Relaxed crystal structures

ZrPt3 (P63/mmc), relaxed in r2SCAN+rVV10:
{"group": "P6_3/mmc", "cell": {"a": 5.669, "c": 9.263}, "sites": [["Zr", "2a", 0, 0, 0], ["Zr", "2c", "1/3", "2/3", 0.25], ["Pt", "6g", 0.5, 0, 0], ["Pt", "6h", 0.8298, 0.6596, 0.25]]}

ZrTl3 (I4/mmm), relaxed in r2SCAN+rVV10:
{"group": "I4/mmm", "cell": {"a": 4.422, "c": 19.542}, "sites": [["Zr", "4e", 0, 0, 0.1154], ["Tl", "4c", 0, 0.5, 0], ["Tl", "4d", 0, 0.5, 0.25], ["Tl", "4e", 0, 0, 0.3753]]}

ZrPt3 (Pm-3m), relaxed in r2SCAN+rVV10:
{"group": "Pm-3m", "cell": {"a": 4.008}, "sites": [["Zr", "1a", 0, 0, 0], ["Pt", "3c", 0, 0.5, 0.5]]}

ZrPt3 (P63/mmc), relaxed in r2SCAN+rVV10:
{"group": "P6_3/mmc", "cell": {"a": 5.668, "c": 4.635}, "sites": [["Zr", "2c", "1/3", "2/3", 0.25], ["Pt", "6h", 0.836, 0.672, 0.25]]}

ZrPd3 (P63/mmc), relaxed in r2SCAN+rVV10:
{"group": "P6_3/mmc", "cell": {"a": 5.621, "c": 9.245}, "sites": [["Zr", "2a", 0, 0, 0], ["Zr", "2c", "1/3", "2/3", 0.25], ["Pd", "6g", 0.5, 0, 0], ["Pd", "6h", 0.8303, 0.6606, 0.25]]}

ZrIr3 (Pm-3m), relaxed in r2SCAN+rVV10:
{"group": "Pm-3m", "cell": {"a": 3.943}, "sites": [["Zr", "1a", 0, 0, 0], ["Ir", "3c", 0, 0.5, 0.5]]}

ZrPo3 (P21/m), relaxed in r2SCAN+rVV10:
{"group": "P2_1/m", "cell": {"a": 6.208, "b": 3.982, "c": 10.531, "beta": 97.53}, "sites": [["Zr", "2e", 0.2126, 0.25, 0.3312], ["Po", "2e", 0.0689, 0.25, 0.8321], ["Po", "2e", 0.5838, 0.25, 0.8366], ["Po", "2e", 0.7367, 0.25, 0.4453]]}

ZrPt3 (R-3m), relaxed in r2SCAN+rVV10:
{"group": "R-3m", "cell": {"a": 5.668, "c": 20.857}, "sites": [["Zr", "3a", 0, 0, 0], ["Zr", "6c", 0, 0, 0.2193], ["Pt", "9e", 0.5, 0, 0], ["Pt", "18h", 0.4968, 0.5032, 0.2227]]}
